Crystal record: YTi2Al4 (I4/mmm)

This crystal was derived from YNb2Al4 (I4/mmm; itself a constructed crystal) by replacing Nb by Ti.

Our DFT code relaxed the cell in r2SCAN, with our DFT code's soft PAW datasets, plane waves to 500 eV, Gaussian smearing of 0.1 eV. A copy was also relaxed with PBEsol (our DFT code).

Computing times, on virtual CPUs of a shared AMD EPYC server
Method | k-points | One run
r2SCAN (our DFT code) | 8×8×8 | 30 s on 1 CPU
PBEsol (our DFT code) | 8×8×8 | 16 s on 1 CPU
mBEEF (VASP) | 8×8×8 | not given
TPSS (VASP) | 8×8×8 | not given
HSE06 (our DFT code) | 7×7×7 | 36 s on 4 CPUs
HSE12s (our DFT code) | 7×7×7 | 36 s on 4 CPUs
PBEsol+DMFT (w2dynamics) | 8×8×8 | not given
One run is the wall time to compute the 7-atom cell from scratch, at fixed geometry with those k-points, plus any analysis of its bands, orbitals and charges, which differs between methods. DMFT's k-points and times are for primitive cells, which can have fewer atoms, and one run covers its bands and all the iterations of its loop.

The resistivity is only the part that phonons cause in a perfect, ordered crystal, by the Boltzmann equation with harmonic phonons and no thermal expansion. In tests, half of 74 compounds measured 1.1 to 2 times r2SCAN's value, or 1.2 to 2.1 times PBEsol's, in part from their defects. A quarter measured more, carbides often several times as much, and a few about a third less than was computed. The mean over directions is the inverse of the mean conductivity, and is near a polycrystal's value.

data_YTi2Al4
_symmetry_space_group_name_H-M 'I4/mmm'
_symmetry_Int_Tables_number 139
_cell_length_a 6.867
_cell_length_b 6.867
_cell_length_c 5.435
_cell_angle_alpha 90
_cell_angle_beta 90
_cell_angle_gamma 90
loop_
_atom_site_label
_atom_site_fract_x
_atom_site_fract_y
_atom_site_fract_z
Al1 0.3047 0.3047 0
Y1 0 0 0
Ti1 0 0.5 0.25

Property | r2SCAN | PBEsol
Formation energy (eV/atom) | −0.476 | −0.435
Volume per atom (Å³) | 18.31 | 17.98
Resistivity from phonons at 300 K (mean over directions), in μΩ cm | 36.9 | 46.3
Bulk modulus (GPa) | n/a | 100

It has no band gap in r2SCAN, and the states at the Fermi level are mainly Ti d and Al p. It has none in HSE06 or HSE12s either. Dynamical mean-field theory (PBEsol+DMFT in w2dynamics; U = 3.7 eV and J = 0.57 eV on Ti d) describes the paramagnet at 600 K. Such results depend on U and J. The paramagnet is a Fermi liquid. It has a mass enhancement of 1.2 and no large unscreened d moment.

At 0 K, r2SCAN finds no imaginary vibration in a supercell of 56 atoms.